Relaxed surfaces of W2Mo7S61Se5 (P1)

Miller indices refer to the conventional cell with roughly a = 9.3 Å, b = 9.3 Å, c = 23.6 Å, alpha = 93.8°, beta = 86.2°, gamma = 120.0°. A slab's termination, or an adsorbate's site, needn't be the most stable one. Unless it was free, the lattice is the bulk crystal's, which may come from another functional.

A (001) slab (7 Mo, 61 S, 5 Se and 2 W atoms), relaxed in r2SCAN+rVV10 with the first 33 atoms held:
75
Lattice="9.299 0 0 4.6481 8.0565 0 0 0 35.7036" pbc="T T F"
S 8.215 0.482 13.294
S 2.993 4.414 13.298
S 6.851 5.984 13.297
S 6.402 0.26 14.193
S 4.093 2.955 14.197
S 7.564 7.664 14.199
S 9.422 1.628 14.473
S 7.24 4.363 14.474
S 10.696 4.888 14.477
Se 1.367 0.228 15.627
Se 5.405 3.983 15.627
Se 11.285 6.669 15.626
S 7.51 1.781 17.573
S 2.213 3.149 17.575
S 8.32 5.94 17.58
S 8.627 0.37 18.557
S 2.876 4.826 18.552
S 6.543 5.672 18.567
S 2.393 1.585 18.89
S 6.062 2.409 18.882
S 9.593 6.878 18.886
S 9.881 1.384 19.821
S 6.796 4.072 19.821
S 10.672 5.41 19.816
S 6.819 0.501 21.843
S 3.726 3.192 21.82
S 7.556 7.219 21.835
S 1.907 2.993 22.736
S 7.538 2.151 22.818
S 8.636 5.754 22.768
S 4.967 4.193 23.107
S 11.699 6.943 23.079
S 6.058 7.814 23.102
S 9.116 1.837 7.15
S 7.565 4.527 7.149
S 10.67 4.523 7.148
S 2.922 1.843 7.158
S 6.017 1.833 7.159
S 4.465 4.524 7.155
S 6.016 7.208 7.156
S 9.11 7.211 7.158
S 12.216 7.208 7.156
Mo 4.466 0.946 8.743
Mo 7.57 0.945 8.74
Mo 1.37 0.953 8.732
Mo 2.914 3.63 8.74
Mo 6.019 3.624 8.732
Mo 9.12 3.628 8.723
W 4.464 6.311 8.737
W 7.566 6.31 8.74
Mo 10.661 6.308 8.732
S 2.915 1.843 10.326
S 6.02 1.839 10.325
S 9.124 1.849 10.31
S 4.475 4.521 10.316
S 7.572 4.514 10.311
S 10.656 4.524 10.311
S 6.014 7.218 10.315
S 9.113 7.205 10.325
S 12.209 7.2 10.314
S 2.074 1.443 24.084
S 6.064 2.771 24.118
S 9.921 6.687 24.086
Se 2.781 4.482 26.081
Se 6.844 5.828 26.062
S 8.22 0.6 26.199
S 7.535 7.602 27.195
S 6.467 0.4 27.268
S 3.925 2.985 27.251
S 9.566 1.591 27.405
S 7.025 4.161 27.505
S 10.527 5.188 27.488
S 1.346 0.156 28.404
S 5.219 4.016 28.464
S 11.314 6.801 28.477

A (001) slab (7 Mo, 61 S, 5 Se and 2 W atoms), relaxed in r2SCAN+rVV10 with the first 33 atoms held:
75
Lattice="9.299 0 0 4.6481 8.0565 0 0 0 35.696" pbc="T T F"
S 8.767 2.122 12.633
S 12.314 6.579 12.628
S 6.682 7.425 12.643
S 5.084 0.573 12.962
S 2.532 3.337 12.966
S 6.202 4.161 12.958
S 10.02 3.136 13.897
S 6.935 5.824 13.897
S 10.811 7.162 13.893
S 3.047 0.915 15.912
S 6.958 2.253 15.919
S 3.865 4.944 15.897
S 11.345 4.745 16.812
S 8.776 7.506 16.844
S 7.677 3.903 16.894
S 7.19 0.638 17.156
S 1.549 1.509 17.179
S 5.107 5.945 17.183
S 5.411 0.387 18.14
S 2.218 3.193 18.139
S 6.2 4.521 18.173
Se 12.283 6.149 20.068
Se 7.024 7.701 20.083
S 8.25 2.343 20.183
S 2.947 1.44 21.216
S 6.51 2.032 21.22
S 4.21 4.723 21.211
S 9.522 3.347 21.436
S 7.241 6.063 21.531
S 10.747 6.793 21.499
S 6.837 0.401 22.41
S 1.343 1.929 22.382
S 5.417 5.848 22.41
S 8.443 2.336 7.258
S 12.294 6.189 7.261
S 7.035 7.603 7.258
S 3.154 1.179 8.228
S 6.644 2.183 8.225
S 4.028 4.708 8.228
S 9.74 3.363 8.47
S 7.277 5.964 8.468
S 10.756 6.799 8.474
Se 6.827 0.488 9.635
Se 1.591 1.869 9.635
Se 5.408 5.714 9.634
S 7.646 3.531 11.628
S 11.655 4.899 11.63
S 8.459 7.696 11.634
S 2.948 1.814 25.387
S 6.037 1.824 25.389
S 9.132 1.817 25.382
S 4.482 4.494 25.386
S 7.589 4.502 25.374
S 10.689 4.495 25.374
S 6.044 7.191 25.384
S 9.14 7.185 25.376
S 12.243 7.176 25.384
Mo 1.391 0.928 26.963
Mo 4.492 0.921 26.966
Mo 7.589 0.921 26.962
Mo 2.934 3.602 26.966
Mo 6.039 3.608 26.967
Mo 9.14 3.606 26.96
W 4.49 6.285 26.963
W 7.594 6.288 26.96
Mo 10.688 6.281 26.96
S 2.939 1.815 28.547
S 6.042 1.816 28.546
S 9.138 1.818 28.542
S 4.486 4.501 28.548
S 7.593 4.503 28.544
S 10.685 4.497 28.544
S 6.041 7.186 28.543
S 9.14 7.181 28.543
S 12.24 7.181 28.542

A (001) slab (14 Mo, 122 S, 10 Se and 4 W atoms), relaxed in r2SCAN+rVV10 with the first 81 atoms held:
150
Lattice="9.299 0 0 4.6481 8.0565 0 0 0 59.4295" pbc="T T F"
S 7.51 1.781 17.573
S 2.213 3.149 17.575
S 8.32 5.94 17.58
S 8.627 0.37 18.557
S 2.876 4.826 18.552
S 6.543 5.672 18.567
S 2.393 1.585 18.89
S 6.062 2.409 18.882
S 9.593 6.878 18.886
S 9.881 1.384 19.821
S 6.796 4.072 19.821
S 10.672 5.41 19.816
S 6.819 0.501 21.843
S 3.726 3.192 21.82
S 7.556 7.219 21.835
S 1.907 2.993 22.736
S 7.538 2.151 22.818
S 8.636 5.754 22.768
S 4.967 4.193 23.107
S 11.699 6.943 23.079
S 6.058 7.814 23.102
S 2.078 1.441 24.063
S 6.061 2.769 24.097
S 9.919 6.692 24.064
Se 2.845 4.397 25.992
Se 6.885 5.949 26.006
S 8.111 0.591 26.107
S 6.37 0.28 27.143
S 4.07 2.971 27.134
S 7.456 7.744 27.14
S 9.383 1.595 27.36
S 10.608 5.041 27.423
S 7.102 4.311 27.455
S 1.204 0.177 28.306
S 5.278 4.096 28.334
S 11.346 6.705 28.333
S 2.808 0.085 31.128
S 5.883 0.088 31.129
S 8.976 0.079 31.11
S 4.327 2.755 31.122
S 7.433 2.77 31.096
S 10.544 2.764 31.098
S 12.09 5.442 31.12
S 5.893 5.466 31.117
S 8.985 5.46 31.109
Mo 2.781 1.871 32.685
Mo 5.891 1.87 32.674
Mo 8.988 1.873 32.651
Mo 10.53 4.548 32.665
W 4.339 4.552 32.677
W 7.442 4.556 32.675
Mo 8.99 7.245 32.691
Mo 12.085 7.244 32.679
Mo 5.89 7.261 32.67
S 2.785 0.085 34.25
S 5.895 0.086 34.249
S 8.994 0.099 34.22
S 4.348 2.761 34.236
S 7.448 2.755 34.224
S 10.517 2.766 34.222
S 8.99 5.445 34.246
S 12.075 5.439 34.229
S 5.888 5.472 34.231
S 2.854 2.662 37.023
S 6.712 4.232 37.023
S 12.723 6.786 37.02
S 3.954 1.203 37.923
S 7.425 5.912 37.925
S 10.911 6.564 37.919
S 7.101 2.611 38.2
S 10.557 3.136 38.203
S 4.632 7.933 38.199
Se 5.266 2.231 39.353
Se 11.146 4.917 39.352
Se 5.876 6.533 39.353
S 7.371 0.029 41.299
S 2.074 1.397 41.301
S 8.181 4.188 41.305
S 2.736 3.074 42.278
S 6.404 3.92 42.293
S 13.136 6.674 42.283
S 2.956 1.88 7.09
S 6.051 1.871 7.09
S 9.151 1.873 7.08
S 4.499 4.561 7.087
S 7.599 4.564 7.079
S 10.705 4.56 7.079
S 6.05 7.245 7.087
S 9.144 7.248 7.089
S 12.252 7.245 7.088
Mo 1.404 0.99 8.664
Mo 4.5 0.983 8.674
Mo 7.604 0.982 8.671
Mo 2.948 3.667 8.671
Mo 6.053 3.661 8.663
Mo 9.154 3.665 8.653
W 4.499 6.348 8.669
W 7.601 6.347 8.671
Mo 10.695 6.346 8.663
S 9.159 1.886 10.241
S 4.508 4.558 10.248
S 7.606 4.55 10.24
S 10.689 4.561 10.24
S 12.244 7.238 10.246
S 6.049 7.254 10.248
S 2.949 1.88 10.257
S 6.054 1.876 10.256
S 9.147 7.242 10.256
S 8.234 0.553 13.225
S 2.96 4.403 13.222
S 6.909 5.971 13.222
S 6.416 0.324 14.14
S 4.055 2.947 14.156
S 7.616 7.648 14.16
S 9.47 1.656 14.439
S 7.248 4.334 14.415
S 10.67 4.924 14.415
Se 1.399 0.214 15.592
Se 5.394 3.986 15.581
Se 11.29 6.709 15.575
S 5.899 0.644 42.621
S 9.455 5.153 42.624
S 6.925 7.875 42.628
S 6.631 2.314 43.572
S 10.541 3.684 43.567
S 5.11 7.669 43.571
S 3.577 1.491 45.596
S 7.395 5.437 45.61
S 11.383 6.794 45.619
S 1.755 1.267 46.535
S 7.434 0.403 46.614
S 8.498 3.974 46.552
S 4.841 2.472 46.899
S 11.594 5.169 46.87
S 5.904 6.055 46.899
S 5.933 1.026 47.886
S 9.797 4.92 47.85
S 6.588 7.749 47.856
Se 2.661 2.731 49.875
Se 6.715 4.077 49.852
S 12.749 6.893 49.987
S 3.799 1.234 51.049
S 7.414 5.847 50.987
S 10.992 6.705 51.05
S 4.793 7.892 51.189
S 6.9 2.404 51.288
S 10.398 3.439 51.272
S 5.874 6.463 52.195
S 5.1 2.262 52.256
S 11.179 5.052 52.265

A (001) slab (14 Mo, 122 S, 10 Se and 4 W atoms), relaxed in r2SCAN+rVV10 with the first 82 atoms held:
150
Lattice="9.299 0 0 4.6481 8.0565 0 0 0 59.4219" pbc="T T F"
S 7.677 3.903 16.894
S 7.19 0.638 17.156
S 1.549 1.509 17.179
S 5.107 5.945 17.183
S 5.411 0.387 18.14
S 2.218 3.193 18.139
S 6.2 4.521 18.173
Se 12.283 6.149 20.068
Se 7.024 7.701 20.083
S 8.25 2.343 20.183
S 2.947 1.44 21.216
S 6.51 2.032 21.22
S 4.21 4.723 21.211
S 9.522 3.347 21.436
S 7.241 6.063 21.531
S 10.747 6.793 21.499
S 6.837 0.401 22.41
S 1.343 1.929 22.382
S 5.417 5.848 22.41
S 2.947 1.837 25.205
S 6.023 1.84 25.205
S 9.115 1.831 25.186
S 4.466 4.507 25.198
S 7.572 4.522 25.172
S 10.683 4.516 25.174
S 6.032 7.218 25.193
S 9.124 7.212 25.185
S 12.229 7.194 25.196
Mo 1.381 0.957 26.746
Mo 9.127 3.625 26.728
Mo 10.669 6.3 26.742
Mo 4.481 0.941 26.767
Mo 7.576 0.94 26.756
Mo 2.92 3.623 26.761
Mo 6.03 3.622 26.75
W 4.478 6.304 26.753
W 7.581 6.308 26.751
S 2.924 1.837 28.326
S 6.034 1.838 28.325
S 9.133 1.851 28.297
S 4.487 4.513 28.313
S 7.587 4.507 28.3
S 10.656 4.518 28.299
S 6.027 7.224 28.307
S 9.129 7.197 28.322
S 12.214 7.191 28.305
S 8.215 0.482 31.096
S 2.993 4.414 31.1
S 6.851 5.984 31.099
S 6.402 0.26 31.995
S 4.093 2.955 31.999
S 7.564 7.664 32.001
S 9.422 1.628 32.275
S 7.24 4.363 32.276
S 10.696 4.888 32.279
Se 1.367 0.228 33.429
Se 5.405 3.983 33.429
Se 11.285 6.669 33.429
S 7.51 1.781 35.375
S 2.213 3.149 35.377
S 8.32 5.94 35.382
S 8.627 0.37 36.359
S 2.876 4.826 36.354
S 6.543 5.672 36.369
S 2.393 1.585 36.692
S 6.062 2.409 36.684
S 9.593 6.878 36.688
S 9.881 1.384 37.623
S 6.796 4.072 37.623
S 10.672 5.41 37.619
S 6.819 0.501 39.645
S 3.726 3.192 39.623
S 7.556 7.219 39.638
S 1.907 2.993 40.538
S 7.538 2.151 40.62
S 8.636 5.754 40.57
S 4.967 4.193 40.909
S 11.699 6.943 40.881
S 6.058 7.814 40.904
S 2.078 1.441 41.865
S 6.061 2.769 41.899
S 9.919 6.692 41.866
S 8.444 2.337 7.196
S 12.286 6.186 7.198
S 7.032 7.596 7.196
S 3.153 1.17 8.168
S 6.645 2.187 8.165
S 4.017 4.705 8.168
S 9.743 3.361 8.409
S 7.269 5.956 8.407
S 10.75 6.801 8.411
Se 6.825 0.489 9.572
Se 1.592 1.863 9.573
Se 5.4 5.711 9.572
S 7.643 3.518 11.588
S 11.66 4.902 11.59
S 8.448 7.695 11.594
S 8.768 2.087 12.562
S 12.337 6.595 12.557
S 6.651 7.432 12.574
S 5.082 0.598 12.898
S 2.553 3.32 12.905
S 6.174 4.144 12.898
S 10.035 3.087 13.849
S 10.841 7.2 13.844
S 6.884 5.827 13.85
S 3.038 0.887 15.887
S 6.968 2.25 15.893
S 3.848 4.964 15.873
S 11.321 4.759 16.801
S 8.774 7.477 16.834
Se 2.81 4.411 43.839
Se 6.878 5.912 43.846
S 8.131 0.613 43.968
S 6.377 0.328 45.017
S 4.021 2.957 44.996
S 7.493 7.716 44.977
S 9.435 1.62 45.209
S 7.087 4.26 45.306
S 10.558 5.075 45.272
S 1.265 0.2 46.173
S 5.261 4.053 46.212
S 11.305 6.731 46.217
S 2.814 0.069 49.188
S 5.903 0.08 49.19
S 9 0.072 49.18
S 4.347 2.748 49.188
S 10.555 2.75 49.174
S 7.455 2.756 49.174
S 5.909 5.445 49.182
S 9.006 5.44 49.175
S 12.108 5.431 49.183
Mo 2.799 1.857 50.767
Mo 5.905 1.862 50.767
Mo 9.006 1.86 50.759
W 4.356 4.54 50.762
W 7.459 4.543 50.759
Mo 10.554 4.536 50.76
Mo 5.905 7.238 50.762
Mo 9.006 7.232 50.767
Mo 12.103 7.232 50.761
S 2.805 0.069 52.347
S 5.908 0.071 52.346
S 9.004 0.072 52.341
S 4.352 2.756 52.349
S 7.459 2.758 52.344
S 10.551 2.752 52.344
S 5.907 5.44 52.342
S 9.006 5.435 52.343
S 12.106 5.436 52.341
